Orthorhombic La2Ru4Si3GeN2 from first principles

This crystal was modelled from LaRu2Si2N (I4/mmm; itself a constructed crystal) by replacing 25% of the Si by Ge in an ordered pattern.

How was it computed?
Structure relaxed by r2SCAN in a DFT program. Relaxed separately: PBEsol and the machine-learned potential PET-OMat-S.

Computing times, on virtual CPUs of a shared AMD EPYC server
Method | k-points | One run
r2SCAN | 6×6×6 | 1.9 min on 1 CPU
PBEsol | 6×6×6 | 83 s on 1 CPU
PET-OMat-S | n/a | under 1 s on 1 CPU
One run is the wall time to compute the 12-atom cell from scratch, at fixed geometry with those k-points, plus any analysis of its bands, orbitals and charges, which differs between methods.

A machine-learned potential finds that this structure, once disturbed, distorts and gains at least 11 meV per atom. The density of states is a broadened average over interpolated bands, and can be 20% or more from the value at the Fermi level itself.

Where are the atoms?
The crystal is orthorhombic (Amm2). Its primitive cell in extended XYZ format, in Å:
12
Lattice="0 0 -5.8142 -5.8068 0 0 -2.9034 5.8164 0" pbc="T T T"
N -2.903 0.072 0
N -2.903 5.806 -2.907
Ge -5.807 4.035 0
Si -2.903 4.062 -2.907
Si -5.807 1.738 -2.907
Si -2.903 1.795 0
Ru -1.469 2.884 -4.331
Ru -4.337 2.884 -1.483
Ru -4.337 2.884 -4.331
Ru -1.469 2.884 -1.483
La -5.807 0.018 0
La -2.903 0.02 -2.907

What does the calculation predict?
Property | Method and value
Formation energy (eV/atom) | r2SCAN gives −0.910, PBEsol gives −0.832, PET-OMat-S gives −0.812
Volume per atom (Å³) | r2SCAN gives 16.36, PBEsol gives 16.12, PET-OMat-S gives 16.60
Density of states within 0.4 eV of E_F (states/eV per atom) | r2SCAN gives 0.35, PBEsol gives 0.42

It has no band gap in r2SCAN, and the states at the Fermi level are mainly Ru d and La d.

What is known of its stability?
At 0 K, r2SCAN finds it unstable, with imaginary vibration at the zone centre (down to 128i cm⁻¹).